Relaxed structures: LaCoBN

Films of LaCoBN with (100) faces were cut to different thicknesses. Each has the bulk's composition, and bare surfaces. Indices refer to the conventional cell of the ordered crystal (P4/nmm). The in-plane lattice was held at the bulk's, and all atoms relaxed.

LaCoBN (P4/nmm), relaxed in PBEsol:
{"group": "P4/nmm", "origin": 2, "cell": {"a": 3.685, "c": 7.338}, "sites": [["B", "2c", 0.25, 0.25, 0.1348], ["Co", "2a", 0.25, 0.75, 0], ["La", "2c", 0.25, 0.25, 0.6807], ["N", "2c", 0.25, 0.25, 0.3369]]}

The (100) surface of LaCoBN (P4/nmm), 5.5 Å film, relaxed in r2SCAN:
12
Lattice="3.7208 0 0 0 7.3728 0 0 0 16.6853" pbc="T T F"
La 0 5.071 6.5
B 0 1.061 6.584
N 0 2.446 6.574
Co 1.86 0.018 6.678
La 1.86 2.397 8.343
N 1.86 4.813 8.343
B 1.86 6.305 8.343
Co 0 7.283 8.343
Co 1.86 0.018 10.007
B 0 1.061 10.101
N 0 2.446 10.112
La 0 5.071 10.185

The (100) surface of LaCoBN (P4/nmm), 5.5 Å film, relaxed in PBEsol:
12
Lattice="3.6852 0 0 0 7.3378 0 0 0 16.6853" pbc="T T F"
La 0 4.979 6.524
B 0 1.079 6.618
N 0 2.474 6.57
Co 1.843 0.027 6.685
La 1.843 2.368 8.343
N 1.843 4.782 8.343
B 1.843 6.274 8.343
Co 0 7.267 8.343
Co 1.843 0.027 10
B 0 1.079 10.067
N 0 2.474 10.115
La 0 4.979 10.162

The (100) surface of LaCoBN (P4/nmm), 9.2 Å film, relaxed in r2SCAN:
20
Lattice="3.7208 0 0 0 7.3728 0 0 0 20.3706" pbc="T T F"
La 0 5.005 6.485
B 0 1.1 6.627
N 0 2.495 6.565
Co 1.86 0.099 6.671
N 1.86 4.851 8.207
La 1.86 2.364 8.326
B 1.86 6.346 8.314
Co 0 7.327 8.363
B 0 0.949 10.185
N 0 2.428 10.185
La 0 5.008 10.185
Co 1.86 7.291 10.185
La 1.86 2.364 12.045
Co 0 7.327 12.008
B 1.86 6.346 12.057
N 1.86 4.851 12.164
Co 1.86 0.099 13.7
B 0 1.1 13.744
N 0 2.495 13.805
La 0 5.005 13.886

The (100) surface of LaCoBN (P4/nmm), 9.2 Å film, relaxed in PBEsol:
20
Lattice="3.6852 0 0 0 7.3378 0 0 0 20.3706" pbc="T T F"
La 0 4.969 6.525
N 0 2.506 6.587
Co 1.843 0.104 6.706
B 0 1.107 6.663
N 1.843 4.814 8.221
La 1.843 2.353 8.346
B 1.843 6.306 8.335
Co 0 7.291 8.376
B 0 0.952 10.185
N 0 2.43 10.185
La 0 4.961 10.185
Co 1.843 7.257 10.185
La 1.843 2.353 12.025
B 1.843 6.306 12.035
Co 0 7.291 11.995
N 1.843 4.814 12.149
Co 1.843 0.104 13.665
B 0 1.107 13.708
N 0 2.506 13.784
La 0 4.969 13.846

The (100) surface of LaCoBN (P4/nmm), 12.9 Å film, relaxed in r2SCAN:
28
Lattice="3.7208 0 0 0 7.3728 0 0 0 24.0558" pbc="T T F"
La 0 5.012 6.469
B 0 1.123 6.624
N 0 2.517 6.556
Co 1.86 0.127 6.661
N 1.86 4.864 8.168
La 1.86 2.379 8.323
B 1.86 6.358 8.289
Co 0 7.338 8.346
B 0 0.951 10.18
N 0 2.434 10.179
La 0 5.006 10.178
Co 1.86 7.317 10.156
La 1.86 2.305 12.028
N 1.86 4.867 12.028
B 1.86 6.356 12.028
Co 0 7.336 12.028
B 0 0.951 13.876
N 0 2.434 13.877
La 0 5.006 13.878
Co 1.86 7.317 13.9
La 1.86 2.379 15.733
Co 0 7.338 15.71
B 1.86 6.358 15.767
N 1.86 4.864 15.887
Co 1.86 0.127 17.394
B 0 1.123 17.432
N 0 2.517 17.5
La 0 5.012 17.587

The (100) surface of LaCoBN (P4/nmm), 12.9 Å film, relaxed in PBEsol:
28
Lattice="3.6852 0 0 0 7.3378 0 0 0 24.0558" pbc="T T F"
La 0 4.981 6.526
N 0 2.524 6.595
Co 1.843 0.123 6.709
B 0 1.127 6.675
N 1.843 4.827 8.204
B 1.843 6.317 8.331
La 1.843 2.366 8.359
Co 0 7.304 8.38
B 0 0.96 10.2
N 0 2.44 10.194
La 0 4.966 10.195
Co 1.843 7.283 10.178
La 1.843 2.307 12.028
N 1.843 4.828 12.028
B 1.843 6.315 12.028
Co 0 7.301 12.028
B 0 0.96 13.856
N 0 2.44 13.862
La 0 4.966 13.861
Co 1.843 7.283 13.878
La 1.843 2.366 15.696
B 1.843 6.317 15.724
Co 0 7.304 15.675
N 1.843 4.827 15.852
Co 1.843 0.123 17.347
B 0 1.127 17.381
N 0 2.524 17.461
La 0 4.981 17.53

The (100) surface of LaCoBN (P4/nmm), 16.6 Å film, relaxed in r2SCAN:
36
Lattice="3.7208 0 0 0 7.3728 0 0 0 27.7411" pbc="T T F"
N 0 2.53 6.538
La 0 5.019 6.453
Co 1.86 0.14 6.645
B 0 1.137 6.613
N 1.86 4.874 8.146
La 1.86 2.389 8.311
B 1.86 6.366 8.268
Co 0 7.348 8.324
Co 1.86 7.328 10.134
B 0 0.961 10.165
N 0 2.443 10.163
La 0 5.015 10.163
La 1.86 2.309 12.022
N 1.86 4.874 11.99
B 1.86 6.361 12.006
Co 0 7.34 12.008
B 0 0.945 13.871
N 0 2.432 13.871
La 0 5.002 13.871
Co 1.86 7.334 13.871
La 1.86 2.309 15.719
B 1.86 6.361 15.735
Co 0 7.34 15.733
N 1.86 4.874 15.752
B 0 0.961 17.576
N 0 2.443 17.578
La 0 5.015 17.578
Co 1.86 7.328 17.608
La 1.86 2.389 19.43
Co 0 7.348 19.417
B 1.86 6.366 19.473
N 1.86 4.874 19.595
Co 1.86 0.14 21.096
B 0 1.137 21.128
N 0 2.53 21.203
La 0 5.019 21.288

The (100) surface of LaCoBN (P4/nmm), 16.6 Å film, relaxed in PBEsol:
36
Lattice="3.6852 0 0 0 7.3378 0 0 0 27.7411" pbc="T T F"
La 0 4.991 6.526
N 0 2.537 6.597
Co 1.843 0.135 6.709
B 0 1.14 6.679
N 1.843 4.837 8.2
B 1.843 6.327 8.329
La 1.843 2.376 8.362
Co 0 7.313 8.377
B 0 0.968 10.204
N 0 2.448 10.197
La 0 4.977 10.197
Co 1.843 7.293 10.176
La 1.843 2.311 12.04
N 1.843 4.834 12.008
B 1.843 6.32 12.027
Co 0 7.306 12.03
B 0 0.953 13.871
N 0 2.438 13.871
La 0 4.963 13.871
Co 1.843 7.299 13.871
La 1.843 2.311 15.701
N 1.843 4.834 15.733
B 1.843 6.32 15.714
Co 0 7.306 15.711
B 0 0.968 17.537
N 0 2.448 17.544
La 0 4.977 17.545
Co 1.843 7.293 17.565
La 1.843 2.376 19.379
B 1.843 6.327 19.412
Co 0 7.313 19.364
N 1.843 4.837 19.542
Co 1.843 0.135 21.032
B 0 1.14 21.062
N 0 2.537 21.144
La 0 4.991 21.215
